Relaxed surfaces of SnGe9 (I-4m2)

Miller indices refer to the conventional cell with roughly a = 4.0 Å, c = 29.0 Å. A slab's termination, or an adsorbate's site, needn't be the most stable one. Unless it was free, the lattice is the bulk crystal's, which may come from another functional.

A (107) slab (36 Ge and 4 Sn atoms), relaxed in r2SCAN+rVV10 with the first 16 atoms held:
40
Lattice="4.0609 0 0 -2.0304 20.2243 0 0 0 26.1495" pbc="T T F"
Ge 0 4.123 11.213
Ge 0 18.515 11.16
Ge 0 1.702 11.676
Ge 2.03 7.539 11.734
Ge 2.03 5.118 12.196
Ge 0 10.956 12.255
Ge 0 8.534 12.716
Sn 2.03 14.517 12.918
Ge 2.03 11.945 13.232
Ge 0 18.077 13.581
Ge 0 15.661 14.049
Ge 0 1.269 14.102
Ge 2.03 4.686 14.623
Ge 2.03 19.073 14.565
Ge 2.03 2.264 15.085
Ge 0 8.102 15.144
Sn 2.03 19.254 7.272
Ge 0 6.83 7.932
Ge 2.03 0.603 8.229
Ge 2.03 3.013 8.333
Ge 0 4.392 8.742
Ge 2.03 7.61 9.222
Ge 0 13.868 9.229
Ge 2.03 10.076 9.289
Sn 2.03 17.587 9.746
Ge 0 11.402 9.77
Ge 2.03 14.907 10.196
Ge 2.03 0.715 10.719
Ge 0 5.709 15.531
Sn 2.03 11.671 15.968
Ge 2.03 8.922 16.299
Ge 0 15.158 16.513
Ge 2.03 18.778 17.035
Ge 0 12.786 17.345
Ge 2.03 16.283 17.437
Ge 0 20.124 17.497
Ge 2.03 2.36 17.621
Ge 0 5.56 18.013
Ge 2.03 7.004 18.017
Ge 0 3.161 18.917

A (105) slab (36 Ge and 4 Sn atoms), relaxed in r2SCAN+rVV10 with the first 20 atoms held:
40
Lattice="4.0609 0 0 -2.0304 17.609 0 0 0 25.2317" pbc="T T F"
Ge 2.03 3.508 10.504
Ge 0 6.964 10.458
Sn 2.03 10.585 10.528
Ge 0 0.053 10.551
Ge 0 14.206 10.598
Ge 0 4.65 11.31
Ge 2.03 8.1 11.259
Ge 2.03 1.195 11.357
Ge 2.03 15.35 11.405
Ge 0 11.9 11.456
Ge 2.03 1.167 13.822
Ge 0 4.623 13.776
Sn 2.03 8.244 13.846
Ge 0 11.865 13.916
Ge 2.03 15.321 13.869
Ge 0 2.309 14.628
Ge 2.03 5.759 14.577
Ge 2.03 13.009 14.723
Ge 0 16.463 14.675
Ge 0 9.559 14.774
Ge 0 9.016 6.796
Ge 0 16.349 6.871
Ge 2.03 5.72 7.046
Sn 2.03 12.592 7.702
Ge 0 2.074 7.81
Ge 2.03 9.998 7.819
Ge 2.03 3.447 8.018
Ge 0 6.814 7.95
Ge 0 14.197 8.138
Ge 2.03 17.274 8.051
Ge 0 2.527 17.13
Ge 2.03 13.244 17.208
Ge 0 16.35 17.193
Sn 2.03 6.034 17.26
Ge 0 9.431 17.278
Ge 0 0.106 17.397
Ge 2.03 10.826 17.464
Ge 2.03 3.521 18.14
Ge 0 14.146 18.393
Ge 0 7.281 18.522
